Relaxed surfaces of NaN11Mo2Sc2Ti6 (R-3m)

Miller indices refer to the conventional cell with roughly a = 3.0 Å, c = 85.1 Å. A slab's termination, or an adsorbate's site, needn't be the most stable one. Unless it was free, the lattice is the bulk crystal's, which may come from another functional.

A (0001) slab with H2O added as an adsorbate (H2Mo8N44Na4OSc8Ti24), relaxed in r2SCAN with the first 78 atoms held:
91
Lattice="2.998 5.1927 0 -2.998 5.1927 0 0 0 43.2662" pbc="T T F"
Na 0 0.006 6.401
Na 0 5.198 6.401
N 0 1.728 7.924
N -1.499 4.328 7.895
N 1.499 4.328 7.895
N 0 6.921 7.924
Mo 0 3.448 9.072
Mo -1.499 6.068 9.112
Mo 1.499 6.068 9.112
Mo 0 8.641 9.072
N 0 1.736 10.412
N -1.499 4.32 10.395
N 1.499 4.32 10.395
N 0 6.929 10.412
Sc -1.499 2.597 11.745
Sc 1.499 2.597 11.745
Sc 0 5.19 11.738
Sc 0 10.383 11.738
N 0 3.462 13.064
N -1.499 6.056 13.062
N 1.499 6.056 13.062
N 0 8.655 13.064
Ti 0 1.729 14.307
Ti -1.499 4.328 14.306
Ti 1.499 4.328 14.306
Ti 0 6.922 14.307
N 0 0 15.507
N -1.499 2.596 15.507
N 1.499 2.596 15.507
N 0 5.192 15.507
Ti 0 3.461 16.704
Ti -1.499 6.057 16.704
Ti 1.499 6.057 16.704
Ti 0 8.654 16.704
N 0 1.731 17.944
N -1.499 4.327 17.944
N 1.499 4.327 17.944
N 0 6.923 17.944
Ti 0 0.001 19.174
Ti -1.499 2.597 19.174
Ti 1.499 2.597 19.174
Ti 0 5.194 19.174
N 0 3.462 20.383
N -1.499 6.058 20.383
N 1.499 6.058 20.383
N 0 8.655 20.383
Ti 0 1.73 21.592
Ti -1.499 4.326 21.592
Ti 1.499 4.326 21.592
Ti 0 6.922 21.592
N 0 0 22.823
N -1.499 2.597 22.823
N 1.499 2.597 22.823
N 0 5.193 22.823
Ti 0 3.463 24.062
Ti -1.499 6.059 24.062
Ti 1.499 6.059 24.062
Ti 0 8.655 24.062
N 0 1.731 25.259
N -1.499 4.328 25.259
N 1.499 4.328 25.259
N 0 6.924 25.259
Ti 0 0.002 26.459
Ti -1.499 2.596 26.46
Ti 1.499 2.596 26.46
Ti 0 5.194 26.459
N 0 3.462 27.702
N -1.499 6.061 27.704
N 1.499 6.061 27.704
N 0 8.654 27.702
Sc 0 1.733 29.028
Sc -1.499 4.327 29.021
Sc 1.499 4.327 29.021
Sc 0 6.926 29.028
N -1.499 2.604 30.371
N 1.499 2.604 30.371
N 0 5.187 30.354
N 0 10.38 30.354
Mo 0 3.465 31.66
Mo -1.475 6.07 31.657
Mo 1.474 6.07 31.676
Mo -0.001 8.63 31.685
N 1.503 2.602 32.837
N 0 5.176 32.849
N -2.985 5.212 32.857
N 1.478 7.778 32.867
H -2.904 5.318 33.874
Na -0.247 6.763 34.571
Na 0.005 3.073 34.654
O -2.166 6.482 35.631
H -2.339 6.144 36.51

A (0001) slab with H2O added as an adsorbate (H2Mo8N44Na4OSc8Ti24), relaxed in r2SCAN with the first 78 atoms held:
91
Lattice="2.998 5.1927 0 -2.998 5.1927 0 0 0 43.2662" pbc="T T F"
Na 0 0.006 6.401
Na 0 5.198 6.401
N 0 1.728 7.924
N -1.499 4.328 7.895
N 1.499 4.328 7.895
N 0 6.921 7.924
Mo 0 3.448 9.072
Mo -1.499 6.068 9.112
Mo 1.499 6.068 9.112
Mo 0 8.641 9.072
N 0 1.736 10.412
N -1.499 4.32 10.395
N 1.499 4.32 10.395
N 0 6.929 10.412
Sc -1.499 2.597 11.745
Sc 1.499 2.597 11.745
Sc 0 5.19 11.738
Sc 0 10.383 11.738
N 0 3.462 13.064
N -1.499 6.056 13.062
N 1.499 6.056 13.062
N 0 8.655 13.064
Ti 0 1.729 14.307
Ti -1.499 4.328 14.306
Ti 1.499 4.328 14.306
Ti 0 6.922 14.307
N 0 0 15.507
N -1.499 2.596 15.507
N 1.499 2.596 15.507
N 0 5.192 15.507
Ti 0 3.461 16.704
Ti -1.499 6.057 16.704
Ti 1.499 6.057 16.704
Ti 0 8.654 16.704
N 0 1.731 17.944
N -1.499 4.327 17.944
N 1.499 4.327 17.944
N 0 6.923 17.944
Ti 0 0.001 19.174
Ti -1.499 2.597 19.174
Ti 1.499 2.597 19.174
Ti 0 5.194 19.174
N 0 3.462 20.383
N -1.499 6.058 20.383
N 1.499 6.058 20.383
N 0 8.655 20.383
Ti 0 1.73 21.592
Ti -1.499 4.326 21.592
Ti 1.499 4.326 21.592
Ti 0 6.922 21.592
N 0 0 22.823
N -1.499 2.597 22.823
N 1.499 2.597 22.823
N 0 5.193 22.823
Ti 0 3.463 24.062
Ti -1.499 6.059 24.062
Ti 1.499 6.059 24.062
Ti 0 8.655 24.062
N 0 1.731 25.259
N -1.499 4.328 25.259
N 1.499 4.328 25.259
N 0 6.924 25.259
Ti 0 0.002 26.459
Ti -1.499 2.596 26.46
Ti 1.499 2.596 26.46
Ti 0 5.194 26.459
N 0 3.462 27.702
N -1.499 6.061 27.704
N 1.499 6.061 27.704
N 0 8.654 27.702
Sc 0 1.733 29.028
Sc -1.499 4.327 29.021
Sc 1.499 4.327 29.021
Sc 0 6.926 29.028
N -1.499 2.604 30.371
N 1.499 2.604 30.371
N 0 5.187 30.354
N 0 10.38 30.354
Mo 1.499 6.054 31.647
Mo -0.001 3.469 31.682
Mo -1.499 6.051 31.664
Mo 0.001 8.661 31.682
N -1.499 2.602 32.863
N 1.499 2.596 32.875
N -2.997 5.192 32.858
N -0.001 5.192 32.858
Na -0.028 1.813 34.419
H 0.764 4.895 34.398
H 2.234 4.895 34.398
Na 0.028 7.005 34.419
O 1.499 5.017 35.079
